Relaxed structures from a DFT study of an adlayer of N(CH3)2 on Ni/Si-terminated NiSi(111)

They can include metastable forms and reference structures, such as a clean host or a free molecule. Learned potentials proposed many of the starting structures, and made any amorphous part.

A slab (C4H12N2Ni42Si48), relaxed in rev-vdW-DF2 with the first 51 atoms held:
108
Lattice="12.2077 0 0 -3.6401 9.4845 0 0 0 25" pbc="T T F"
Si 10.925 0.632 6
Si 5.643 3.794 6
Si 0.36 6.955 6
Ni 10.224 2.833 6.214
Ni 4.942 5.995 6.214
Ni -0.341 9.156 6.214
Si 5.426 0.475 6.349
Si 0.144 3.637 6.349
Si 7.069 6.798 6.349
Si 1.746 1.488 6.425
Si 8.671 4.65 6.425
Si 3.389 7.811 6.425
Ni 3.874 2.291 6.56
Ni -1.409 5.453 6.56
Ni 5.516 8.614 6.56
Si 8.455 1.331 6.774
Si 3.172 4.492 6.774
Si -2.11 7.654 6.774
Ni 6.365 2.25 7.511
Ni 1.083 5.412 7.511
Ni 8.008 8.573 7.511
Ni -0.119 1.743 7.78
Ni 6.806 4.905 7.78
Ni 1.523 8.066 7.78
Si 9.998 2.662 8.517
Si 4.716 5.824 8.517
Si -0.567 8.985 8.517
Ni 2.372 1.702 8.731
Ni 9.297 4.863 8.731
Ni 4.015 8.025 8.731
Si 6.102 0.357 8.942
Si 4.499 2.505 8.866
Si 0.82 3.518 8.942
Si -0.783 5.667 8.866
Si 7.745 6.68 8.942
Si 6.142 8.828 8.866
Ni 8.229 1.16 9.077
Ni 2.947 4.321 9.077
Ni -2.336 7.483 9.077
Si 0.603 0.2 9.291
Si 7.528 3.361 9.291
Si 2.246 6.522 9.291
Ni 10.721 1.119 10.028
Ni 5.438 4.28 10.028
Ni 0.156 7.441 10.028
Ni 4.236 0.612 10.296
Ni -1.046 3.773 10.296
Ni 5.879 6.934 10.296
Si 2.147 1.531 11.033
Si 9.072 4.692 11.033
Si 3.789 7.854 11.033
Ni 1.444 3.716 11.221
Ni 6.704 0.562 11.256
Ni 8.352 6.892 11.259
Si 8.853 1.34 11.414
Si 3.581 4.518 11.423
Si -1.698 7.679 11.435
Si 5.163 2.381 11.454
Si -0.113 5.529 11.499
Si 6.805 8.704 11.477
Ni 0.386 0.006 11.573
Ni 7.309 3.167 11.569
Ni 2.028 6.323 11.571
Si -0.314 2.226 11.791
Si 6.612 5.382 11.761
Si 1.309 8.533 11.776
Ni 9.778 3.138 12.531
Ni 4.487 6.302 12.593
Ni -0.81 9.477 12.636
Ni 3.283 2.624 12.84
Ni -2.011 5.772 12.862
Ni 4.914 8.939 12.856
Si 6.5 0.255 13.622
Ni 5.755 2.516 13.648
Si 1.27 3.458 13.615
Ni 0.443 5.68 13.725
Si 8.157 6.617 13.652
Ni 7.345 8.849 13.697
Si 0.893 0.043 13.927
Si 7.879 3.203 13.921
Ni 6.435 5.013 13.93
Si 2.572 6.392 13.942
Si 9.501 1.24 14.005
Ni -0.512 1.875 13.982
Si 4.232 4.377 14.005
Si -1.076 7.537 14.021
Ni 1.124 8.182 13.951
Si 4.163 0.999 14.299
Si -1.094 4.074 14.253
Si 5.764 7.275 14.32
H 1.898 1.645 15.937
N 3.93 1.073 16.02
N 5.403 7.312 16.019
H 4.421 9.173 15.979
H 5.958 0.668 16.436
H 6.474 5.535 16.414
C 2.687 1.442 16.672
C 4.677 8.375 16.688
C 5.845 6.273 16.936
C 5.024 0.895 16.963
H 3.738 7.995 17.134
H 2.336 0.636 17.345
H 2.827 2.356 17.281
H 4.984 5.732 17.373
H 5.289 8.817 17.498
H 5.178 1.817 17.556
H 4.808 0.067 17.663
H 6.433 6.712 17.764

A slab (C6H18N3Ni42Si48), relaxed in rev-vdW-DF2 with the first 51 atoms held:
117
Lattice="12.2077 0 0 -3.6401 9.4845 0 0 0 25" pbc="T T F"
Si 10.925 0.632 6
Si 5.643 3.794 6
Si 0.36 6.955 6
Ni 10.224 2.833 6.214
Ni 4.942 5.995 6.214
Ni -0.341 9.156 6.214
Si 5.426 0.475 6.349
Si 0.144 3.637 6.349
Si 7.069 6.798 6.349
Si 1.746 1.488 6.425
Si 8.671 4.65 6.425
Si 3.389 7.811 6.425
Ni 3.874 2.291 6.56
Ni -1.409 5.453 6.56
Ni 5.516 8.614 6.56
Si 8.455 1.331 6.774
Si 3.172 4.492 6.774
Si -2.11 7.654 6.774
Ni 6.365 2.25 7.511
Ni 1.083 5.412 7.511
Ni 8.008 8.573 7.511
Ni -0.119 1.743 7.78
Ni 6.806 4.905 7.78
Ni 1.523 8.066 7.78
Si 9.998 2.662 8.517
Si 4.716 5.824 8.517
Si -0.567 8.985 8.517
Ni 2.372 1.702 8.731
Ni 9.297 4.863 8.731
Ni 4.015 8.025 8.731
Si 6.102 0.357 8.942
Si 4.499 2.505 8.866
Si 0.82 3.518 8.942
Si -0.783 5.667 8.866
Si 7.745 6.68 8.942
Si 6.142 8.828 8.866
Ni 8.229 1.16 9.077
Ni 2.947 4.321 9.077
Ni -2.336 7.483 9.077
Si 0.603 0.2 9.291
Si 7.528 3.361 9.291
Si 2.246 6.522 9.291
Ni 10.721 1.119 10.028
Ni 5.438 4.28 10.028
Ni 0.156 7.441 10.028
Ni 4.236 0.612 10.296
Ni -1.046 3.773 10.296
Ni 5.879 6.934 10.296
Si 2.147 1.531 11.033
Si 9.072 4.692 11.033
Si 3.789 7.854 11.033
Ni 6.707 0.565 11.255
Ni 1.424 3.727 11.255
Ni 8.349 6.888 11.255
Si 8.857 1.349 11.426
Si 3.575 4.511 11.426
Si -1.708 7.673 11.426
Si 5.162 2.382 11.478
Si -0.121 5.543 11.478
Si 6.804 8.705 11.478
Ni 0.383 0.006 11.577
Ni 7.308 3.168 11.577
Ni 2.025 6.329 11.577
Si -0.316 2.217 11.762
Si 6.609 5.378 11.762
Si 1.326 8.54 11.762
Ni 9.772 3.141 12.585
Ni 4.489 6.302 12.585
Ni -0.793 9.464 12.585
Ni 3.269 2.616 12.853
Ni -2.014 5.777 12.853
Ni 4.912 8.939 12.853
Si 6.503 0.275 13.633
Si 1.22 3.436 13.633
Si 8.145 6.598 13.633
Ni 5.724 2.511 13.692
Ni 0.442 5.673 13.692
Ni 7.367 8.834 13.692
Si 0.928 0.042 13.943
Ni -0.506 1.855 13.932
Si 7.853 3.203 13.943
Ni 6.419 5.016 13.932
Si 2.57 6.364 13.943
Ni 1.136 8.177 13.932
Si 9.506 1.22 13.994
Si 4.224 4.382 13.995
Si -1.059 7.543 13.994
Si 4.111 0.963 14.317
Si -1.172 4.125 14.317
Si 5.754 7.286 14.317
N 3.721 0.999 16.012
H 2.653 2.818 15.959
N -1.562 4.161 16.012
H 9.571 5.975 15.958
N 5.364 7.323 16.012
H 4.294 9.14 15.958
H -0.478 2.393 16.409
H 6.445 5.554 16.41
H 1.159 8.713 16.41
C 3.025 2.082 16.684
C 9.946 5.241 16.684
C 4.67 8.406 16.684
C 4.229 0.005 16.944
C -1.05 3.168 16.944
C 5.876 6.331 16.944
H 2.158 1.694 17.253
H 9.081 4.851 17.253
H 3.806 8.019 17.257
H 3.695 2.604 17.396
H -1.594 5.767 17.395
H 5.342 8.932 17.392
H 10.33 2.665 17.48
H 5.049 5.831 17.485
H -0.24 8.988 17.48
H 4.893 0.473 17.697
H -0.387 3.638 17.697
H 6.543 6.801 17.694

A slab (C6H18N3Ni42Si48), relaxed in rev-vdW-DF2 with the first 51 atoms held:
117
Lattice="12.2077 0 0 -3.6401 9.4845 0 0 0 25" pbc="T T F"
Si 10.925 0.632 6
Si 5.643 3.794 6
Si 0.36 6.955 6
Ni 10.224 2.833 6.214
Ni 4.942 5.995 6.214
Ni -0.341 9.156 6.214
Si 5.426 0.475 6.349
Si 0.144 3.637 6.349
Si 7.069 6.798 6.349
Si 1.746 1.488 6.425
Si 8.671 4.65 6.425
Si 3.389 7.811 6.425
Ni 3.874 2.291 6.56
Ni -1.409 5.453 6.56
Ni 5.516 8.614 6.56
Si 8.455 1.331 6.774
Si 3.172 4.492 6.774
Si -2.11 7.654 6.774
Ni 6.365 2.25 7.511
Ni 1.083 5.412 7.511
Ni 8.008 8.573 7.511
Ni -0.119 1.743 7.78
Ni 6.806 4.905 7.78
Ni 1.523 8.066 7.78
Si 9.998 2.662 8.517
Si 4.716 5.824 8.517
Si -0.567 8.985 8.517
Ni 2.372 1.702 8.731
Ni 9.297 4.863 8.731
Ni 4.015 8.025 8.731
Si 6.102 0.357 8.942
Si 4.499 2.505 8.866
Si 0.82 3.518 8.942
Si -0.783 5.667 8.866
Si 7.745 6.68 8.942
Si 6.142 8.828 8.866
Ni 8.229 1.16 9.077
Ni 2.947 4.321 9.077
Ni -2.336 7.483 9.077
Si 0.603 0.2 9.291
Si 7.528 3.361 9.291
Si 2.246 6.522 9.291
Ni 10.721 1.119 10.028
Ni 5.438 4.28 10.028
Ni 0.156 7.441 10.028
Ni 4.236 0.612 10.296
Ni -1.046 3.773 10.296
Ni 5.879 6.934 10.296
Si 2.147 1.531 11.033
Si 9.072 4.692 11.033
Si 3.789 7.854 11.033
Ni 6.707 0.565 11.255
Ni 1.424 3.727 11.255
Ni 8.349 6.888 11.255
Si 8.857 1.349 11.426
Si 3.575 4.511 11.426
Si -1.708 7.672 11.426
Si 5.162 2.382 11.478
Si -0.121 5.543 11.478
Si 6.804 8.705 11.478
Ni 0.383 0.006 11.577
Ni 7.308 3.167 11.577
Ni 2.025 6.329 11.577
Si -0.317 2.216 11.761
Si 6.608 5.378 11.761
Si 1.326 8.54 11.762
Ni 9.772 3.14 12.585
Ni 4.489 6.302 12.585
Ni -0.794 9.464 12.585
Ni 3.269 2.616 12.853
Ni -2.014 5.777 12.853
Ni 4.912 8.939 12.853
Si 6.502 0.275 13.633
Si 1.22 3.436 13.633
Si 8.145 6.598 13.633
Ni 5.724 2.511 13.692
Ni 0.442 5.672 13.692
Ni 7.367 8.834 13.692
Si 0.928 0.041 13.943
Ni -0.506 1.854 13.931
Si 7.853 3.203 13.943
Ni 6.419 5.016 13.931
Si 2.57 6.364 13.943
Ni 1.136 8.177 13.932
Si 9.507 1.22 13.995
Si 4.224 4.381 13.995
Si -1.059 7.543 13.995
Si 4.112 0.963 14.317
Si -1.171 4.124 14.317
Si 5.754 7.285 14.317
N 3.724 1 16.013
H 2.642 2.809 15.958
N -1.56 4.159 16.012
H 9.57 5.971 15.959
N 5.366 7.321 16.013
H 4.289 9.133 15.96
H -0.467 2.396 16.409
H 6.458 5.558 16.409
H 1.177 8.722 16.41
C 3.021 2.077 16.684
C 9.943 5.235 16.684
C 4.664 8.399 16.685
C 4.241 0.01 16.944
C -1.048 3.165 16.942
C 5.881 6.329 16.943
H 9.075 4.84 17.247
H 2.158 1.683 17.254
H 3.798 8.005 17.251
H 3.687 2.607 17.394
H -1.602 5.759 17.401
H 5.329 8.924 17.398
H 10.332 2.655 17.472
H 5.054 5.82 17.477
H -0.224 8.988 17.482
H 4.902 0.484 17.697
H -0.392 3.636 17.702
H 6.539 6.801 17.699

A slab (C6H18N3Ni42Si48), relaxed in rev-vdW-DF2 with the first 51 atoms held:
117
Lattice="12.2077 0 0 -3.6401 9.4845 0 0 0 25" pbc="T T F"
Si 10.925 0.632 6
Si 5.643 3.794 6
Si 0.36 6.955 6
Ni 10.224 2.833 6.214
Ni 4.942 5.995 6.214
Ni -0.341 9.156 6.214
Si 5.426 0.475 6.349
Si 0.144 3.637 6.349
Si 7.069 6.798 6.349
Si 1.746 1.488 6.425
Si 8.671 4.65 6.425
Si 3.389 7.811 6.425
Ni 3.874 2.291 6.56
Ni -1.409 5.453 6.56
Ni 5.516 8.614 6.56
Si 8.455 1.331 6.774
Si 3.172 4.492 6.774
Si -2.11 7.654 6.774
Ni 6.365 2.25 7.511
Ni 1.083 5.412 7.511
Ni 8.008 8.573 7.511
Ni -0.119 1.743 7.78
Ni 6.806 4.905 7.78
Ni 1.523 8.066 7.78
Si 9.998 2.662 8.517
Si 4.716 5.824 8.517
Si -0.567 8.985 8.517
Ni 2.372 1.702 8.731
Ni 9.297 4.863 8.731
Ni 4.015 8.025 8.731
Si 6.102 0.357 8.942
Si 4.499 2.505 8.866
Si 0.82 3.518 8.942
Si -0.783 5.667 8.866
Si 7.745 6.68 8.942
Si 6.142 8.828 8.866
Ni 8.229 1.16 9.077
Ni 2.947 4.321 9.077
Ni -2.336 7.483 9.077
Si 0.603 0.2 9.291
Si 7.528 3.361 9.291
Si 2.246 6.522 9.291
Ni 10.721 1.119 10.028
Ni 5.438 4.28 10.028
Ni 0.156 7.441 10.028
Ni 4.236 0.612 10.296
Ni -1.046 3.773 10.296
Ni 5.879 6.934 10.296
Si 2.147 1.531 11.033
Si 9.072 4.692 11.033
Si 3.789 7.854 11.033
Ni 6.707 0.565 11.254
Ni 1.424 3.727 11.255
Ni 8.349 6.888 11.255
Si 8.857 1.349 11.426
Si 3.575 4.511 11.426
Si -1.708 7.672 11.426
Si 5.162 2.382 11.478
Si -0.121 5.543 11.478
Si 6.804 8.705 11.478
Ni 0.383 0.006 11.577
Ni 7.308 3.167 11.577
Ni 2.025 6.329 11.577
Si -0.316 2.217 11.761
Si 6.608 5.378 11.762
Si 1.326 8.539 11.762
Ni 9.771 3.14 12.585
Ni 4.489 6.302 12.585
Ni -0.794 9.463 12.585
Ni 3.27 2.615 12.853
Ni -2.013 5.777 12.853
Ni 4.912 8.939 12.853
Si 6.502 0.274 13.632
Si 1.22 3.436 13.633
Si 8.145 6.598 13.633
Ni 5.724 2.511 13.692
Ni 0.442 5.672 13.692
Ni 7.367 8.834 13.692
Si 0.928 0.041 13.944
Ni -0.506 1.854 13.931
Si 7.853 3.203 13.944
Ni 6.419 5.016 13.932
Si 2.571 6.363 13.943
Ni 1.137 8.177 13.932
Si 9.507 1.22 13.995
Si 4.224 4.381 13.995
Si -1.059 7.542 13.994
Si 4.112 0.962 14.318
Si -1.17 4.124 14.316
Si 5.754 7.286 14.317
N 3.724 0.996 16.014
H 2.634 2.801 15.96
N -1.557 4.16 16.012
H 9.576 5.974 15.96
N 5.366 7.322 16.013
H 4.293 9.137 15.96
H -0.467 2.396 16.407
H 6.454 5.556 16.409
H 1.182 8.721 16.412
C 3.009 2.066 16.685
C 9.951 5.239 16.685
C 4.665 8.4 16.685
C 4.24 0.005 16.945
C -1.042 3.168 16.942
C 5.876 6.327 16.943
H 2.143 1.665 17.244
H 9.086 4.848 17.253
H 3.798 8.009 17.251
H 3.667 2.593 17.404
H -1.589 5.764 17.396
H 5.331 8.924 17.399
H 10.339 2.66 17.477
H 5.047 5.82 17.474
H -0.226 8.977 17.476
H 4.894 0.479 17.703
H -0.382 3.639 17.697
H 6.534 6.797 17.701

A slab (C8H24N4Ni42Si48), relaxed in rev-vdW-DF2 with the first 51 atoms held:
126
Lattice="12.2077 0 0 -3.6401 9.4845 0 0 0 25" pbc="T T F"
Si 10.925 0.632 6
Si 5.643 3.794 6
Si 0.36 6.955 6
Ni 10.224 2.833 6.214
Ni 4.942 5.995 6.214
Ni -0.341 9.156 6.214
Si 5.426 0.475 6.349
Si 0.144 3.637 6.349
Si 7.069 6.798 6.349
Si 1.746 1.488 6.425
Si 8.671 4.65 6.425
Si 3.389 7.811 6.425
Ni 3.874 2.291 6.56
Ni -1.409 5.453 6.56
Ni 5.516 8.614 6.56
Si 8.455 1.331 6.774
Si 3.172 4.492 6.774
Si -2.11 7.654 6.774
Ni 6.365 2.25 7.511
Ni 1.083 5.412 7.511
Ni 8.008 8.573 7.511
Ni -0.119 1.743 7.78
Ni 6.806 4.905 7.78
Ni 1.523 8.066 7.78
Si 9.998 2.662 8.517
Si 4.716 5.824 8.517
Si -0.567 8.985 8.517
Ni 2.372 1.702 8.731
Ni 9.297 4.863 8.731
Ni 4.015 8.025 8.731
Si 6.102 0.357 8.942
Si 4.499 2.505 8.866
Si 0.82 3.518 8.942
Si -0.783 5.667 8.866
Si 7.745 6.68 8.942
Si 6.142 8.828 8.866
Ni 8.229 1.16 9.077
Ni 2.947 4.321 9.077
Ni -2.336 7.483 9.077
Si 0.603 0.2 9.291
Si 7.528 3.361 9.291
Si 2.246 6.522 9.291
Ni 10.721 1.119 10.028
Ni 5.438 4.28 10.028
Ni 0.156 7.441 10.028
Ni 4.236 0.612 10.296
Ni -1.046 3.773 10.296
Ni 5.879 6.934 10.296
Si 2.147 1.531 11.033
Si 9.072 4.692 11.033
Si 3.789 7.854 11.033
Ni 6.712 0.57 11.242
Ni 1.413 3.73 11.266
Ni 8.361 6.888 11.25
Si 8.867 1.36 11.425
Si 3.572 4.51 11.427
Si 5.16 2.384 11.454
Si -0.141 5.554 11.453
Si -1.695 7.679 11.456
Si 6.812 8.706 11.477
Ni -3.241 9.468 11.543
Ni 7.312 3.169 11.562
Ni 2.03 6.329 11.57
Si -0.335 2.205 11.773
Si 6.617 5.38 11.754
Si 1.318 8.542 11.761
Ni 9.755 3.166 12.629
Ni 4.505 6.298 12.576
Ni -0.835 9.423 12.745
Ni 3.269 2.612 12.837
Ni 4.917 8.925 12.847
Ni -2.003 5.826 12.898
Si 6.505 0.252 13.606
Ni 5.739 2.516 13.641
Si 1.224 3.393 13.627
Ni 0.504 5.634 13.623
Si 8.158 6.615 13.628
Ni 7.363 8.852 13.695
Si 0.863 0.221 13.847
Ni -0.581 1.92 13.947
Si 7.834 3.238 13.895
Ni 6.411 5.027 13.922
Si 2.602 6.363 13.945
Ni 1.165 8.143 13.915
Si 9.471 1.21 13.978
Si 4.221 4.375 14.003
Si 4.179 0.971 14.3
Si -1.126 4.198 14.306
Si 5.773 7.276 14.322
Si -0.996 7.373 14.29
N 3.992 1.137 16.029
H 1.902 1.433 16.006
N -1.336 4.045 16.035
H 8.796 7.094 16.028
N 5.399 7.323 16.024
N -1.323 7.42 16.011
H 4.496 9.224 15.984
H 8.791 4.39 16.087
H 6.052 0.893 16.421
H 0.737 3.983 16.421
H 6.357 5.485 16.416
H 0.747 7.477 16.435
C 2.778 1.646 16.636
C 9.587 3.948 16.704
C -2.609 7.48 16.674
C 4.715 8.413 16.692
H 2.831 2.746 16.786
C 5.147 1.287 16.902
H 9.311 2.897 16.929
C -0.217 3.785 16.93
C 5.774 6.259 16.94
C -0.221 7.54 16.957
H -2.89 8.515 16.962
H 3.755 8.071 17.13
H 5.33 2.351 17.154
H -0.214 2.737 17.287
H 4.88 5.768 17.374
H -0.251 8.5 17.502
H 5.336 8.827 17.51
H 2.613 1.18 17.626
H -2.588 6.868 17.595
H 9.619 4.5 17.661
H -0.27 6.723 17.702
H 4.986 0.734 17.848
H -0.277 4.445 17.814
H 6.384 6.659 17.775

A slab (C8H24N4Ni42Si48), relaxed in rev-vdW-DF2 with the first 51 atoms held:
126
Lattice="12.2077 0 0 -3.6401 9.4845 0 0 0 25" pbc="T T F"
Si 10.925 0.632 6
Si 5.643 3.794 6
Si 0.36 6.955 6
Ni 10.224 2.833 6.214
Ni 4.942 5.995 6.214
Ni -0.341 9.156 6.214
Si 5.426 0.475 6.349
Si 0.144 3.637 6.349
Si 7.069 6.798 6.349
Si 1.746 1.488 6.425
Si 8.671 4.65 6.425
Si 3.389 7.811 6.425
Ni 3.874 2.291 6.56
Ni -1.409 5.453 6.56
Ni 5.516 8.614 6.56
Si 8.455 1.331 6.774
Si 3.172 4.492 6.774
Si -2.11 7.654 6.774
Ni 6.365 2.25 7.511
Ni 1.083 5.412 7.511
Ni 8.008 8.573 7.511
Ni -0.119 1.743 7.78
Ni 6.806 4.905 7.78
Ni 1.523 8.066 7.78
Si 9.998 2.662 8.517
Si 4.716 5.824 8.517
Si -0.567 8.985 8.517
Ni 2.372 1.702 8.731
Ni 9.297 4.863 8.731
Ni 4.015 8.025 8.731
Si 6.102 0.357 8.942
Si 4.499 2.505 8.866
Si 0.82 3.518 8.942
Si -0.783 5.667 8.866
Si 7.745 6.68 8.942
Si 6.142 8.828 8.866
Ni 8.229 1.16 9.077
Ni 2.947 4.321 9.077
Ni -2.336 7.483 9.077
Si 0.603 0.2 9.291
Si 7.528 3.361 9.291
Si 2.246 6.522 9.291
Ni 10.721 1.119 10.028
Ni 5.438 4.28 10.028
Ni 0.156 7.441 10.028
Ni 4.236 0.612 10.296
Ni -1.046 3.773 10.296
Ni 5.879 6.934 10.296
Si 2.147 1.531 11.033
Si 9.072 4.692 11.033
Si 3.789 7.854 11.033
Ni 6.718 0.565 11.249
Ni 1.43 3.731 11.242
Ni 8.338 6.892 11.264
Si 3.585 4.522 11.425
Si -1.71 7.673 11.426
Si 8.87 1.357 11.456
Si 5.169 2.384 11.478
Ni 7.325 3.145 11.544
Si -0.123 5.545 11.454
Si 6.784 8.716 11.453
Ni 0.387 0.007 11.571
Ni 2.03 6.331 11.561
Si -0.325 2.22 11.762
Si 6.588 5.366 11.774
Si 1.333 8.542 11.754
Ni 4.472 6.329 12.631
Ni -0.779 9.461 12.577
Ni 9.727 3.102 12.745
Ni 3.274 2.603 12.848
Ni -2.013 5.776 12.834
Ni 4.92 8.989 12.896
Si 6.514 0.295 13.627
Si 1.22 3.414 13.606
Ni 0.456 5.679 13.64
Si 8.148 6.556 13.623
Ni 7.429 8.796 13.623
Ni 5.719 2.53 13.698
Si 0.958 0.046 13.945
Ni -0.483 1.824 13.917
Si 7.786 3.385 13.851
Ni 6.343 5.084 13.95
Si 2.55 6.402 13.894
Ni 1.127 8.191 13.923
Si 4.187 4.371 13.976
Si -1.063 7.538 14.001
Si 4.128 0.954 14.323
Si 9.569 1.046 14.291
Si -1.107 4.137 14.3
Si 5.796 7.363 14.307
H 7.167 0.625 16.019
N 3.75 0.999 16.024
N 9.229 1.088 16.01
H 2.847 2.9 15.984
N -1.297 4.325 16.026
H 8.829 4.673 15.994
N 5.599 7.204 16.038
H 3.499 7.405 16.108
H 11.288 1.279 16.446
H 0.752 4.023 16.428
H 7.675 7.28 16.406
H 1.067 8.645 16.415
C 9.709 4.875 16.622
C 7.937 1.076 16.663
C 3.064 2.088 16.691
C 4.33 7.025 16.72
H 9.79 5.976 16.753
H 7.586 2.095 16.93
C -0.143 4.446 16.903
C 6.74 7.034 16.927
C 0.482 9.418 16.939
C 10.314 1.289 16.961
H 4.13 5.96 16.958
H 2.104 1.746 17.127
H 0.071 5.507 17.148
H 6.809 5.995 17.307
H -0.413 8.926 17.369
H 10.221 2.252 17.493
H 3.684 2.501 17.512
H 7.991 0.482 17.594
H 9.531 4.431 17.62
H 10.311 0.48 17.716
H 4.332 7.589 17.67
H 4.73 0.332 17.777
H 6.645 7.707 17.799
H -0.323 3.905 17.851

A slab (C8H24N4Ni42Si48), relaxed in rev-vdW-DF2 with the first 51 atoms held:
126
Lattice="12.2077 0 0 -3.6401 9.4845 0 0 0 25" pbc="T T F"
Si 10.925 0.632 6
Si 5.643 3.794 6
Si 0.36 6.955 6
Ni 10.224 2.833 6.214
Ni 4.942 5.995 6.214
Ni -0.341 9.156 6.214
Si 5.426 0.475 6.349
Si 0.144 3.637 6.349
Si 7.069 6.798 6.349
Si 1.746 1.488 6.425
Si 8.671 4.65 6.425
Si 3.389 7.811 6.425
Ni 3.874 2.291 6.56
Ni -1.409 5.453 6.56
Ni 5.516 8.614 6.56
Si 8.455 1.331 6.774
Si 3.172 4.492 6.774
Si -2.11 7.654 6.774
Ni 6.365 2.25 7.511
Ni 1.083 5.412 7.511
Ni 8.008 8.573 7.511
Ni -0.119 1.743 7.78
Ni 6.806 4.905 7.78
Ni 1.523 8.066 7.78
Si 9.998 2.662 8.517
Si 4.716 5.824 8.517
Si -0.567 8.985 8.517
Ni 2.372 1.702 8.731
Ni 9.297 4.863 8.731
Ni 4.015 8.025 8.731
Si 6.102 0.357 8.942
Si 4.499 2.505 8.866
Si 0.82 3.518 8.942
Si -0.783 5.667 8.866
Si 7.745 6.68 8.942
Si 6.142 8.828 8.866
Ni 8.229 1.16 9.077
Ni 2.947 4.321 9.077
Ni -2.336 7.483 9.077
Si 0.603 0.2 9.291
Si 7.528 3.361 9.291
Si 2.246 6.522 9.291
Ni 10.721 1.119 10.028
Ni 5.438 4.28 10.028
Ni 0.156 7.441 10.028
Ni 4.236 0.612 10.296
Ni -1.046 3.773 10.296
Ni 5.879 6.934 10.296
Si 2.147 1.531 11.033
Si 9.072 4.692 11.033
Si 3.789 7.854 11.033
Ni 6.718 0.565 11.249
Ni 1.43 3.731 11.242
Ni 8.338 6.892 11.264
Si 3.585 4.522 11.425
Si -1.71 7.673 11.426
Si 8.87 1.357 11.456
Si 5.169 2.384 11.478
Ni 7.325 3.145 11.544
Si -0.123 5.545 11.454
Si 6.784 8.716 11.453
Ni 0.387 0.007 11.571
Ni 2.029 6.331 11.561
Si -0.325 2.22 11.762
Si 6.589 5.366 11.774
Si 1.333 8.542 11.754
Ni 4.472 6.329 12.63
Ni -0.779 9.461 12.577
Ni 9.728 3.102 12.745
Ni 3.274 2.603 12.848
Ni -2.013 5.775 12.834
Ni 4.92 8.988 12.896
Si 6.514 0.294 13.627
Si 1.22 3.413 13.606
Ni 0.456 5.679 13.64
Si 8.148 6.556 13.623
Ni 7.429 8.796 13.623
Ni 5.719 2.53 13.698
Si 0.958 0.045 13.946
Ni -0.483 1.823 13.916
Si 7.786 3.385 13.851
Ni 6.343 5.084 13.95
Si 2.55 6.402 13.894
Ni 1.128 8.191 13.922
Si 4.187 4.371 13.976
Si -1.063 7.537 14.002
Si 4.128 0.954 14.323
Si 9.569 1.046 14.291
Si -1.107 4.136 14.3
Si 5.797 7.363 14.307
H 7.167 0.637 16.02
N 3.752 1 16.024
N 9.231 1.089 16.01
H 2.85 2.901 15.984
N -1.297 4.321 16.026
H 8.827 4.661 15.995
N 5.597 7.204 16.037
H 3.499 7.426 16.105
H 11.291 1.269 16.444
H 0.754 4.027 16.428
H 7.673 7.261 16.408
H 1.067 8.645 16.416
C 9.707 4.865 16.623
C 7.94 1.082 16.664
C 3.067 2.089 16.692
C 4.326 7.036 16.717
H 9.783 5.967 16.756
H 7.594 2.102 16.933
C -0.143 4.446 16.903
C 6.735 7.021 16.927
C 0.484 9.419 16.94
C 10.319 1.281 16.96
H 4.114 5.973 16.952
H 2.106 1.748 17.128
H 0.067 5.508 17.149
H 6.795 5.98 17.303
H -0.411 8.928 17.372
H 10.229 2.242 17.497
H 3.687 2.502 17.511
H 7.991 0.486 17.594
H 9.531 4.42 17.62
H 10.312 0.468 17.712
H 4.332 7.597 17.669
H 4.734 0.333 17.776
H 6.645 7.692 17.801
H -0.321 3.904 17.851
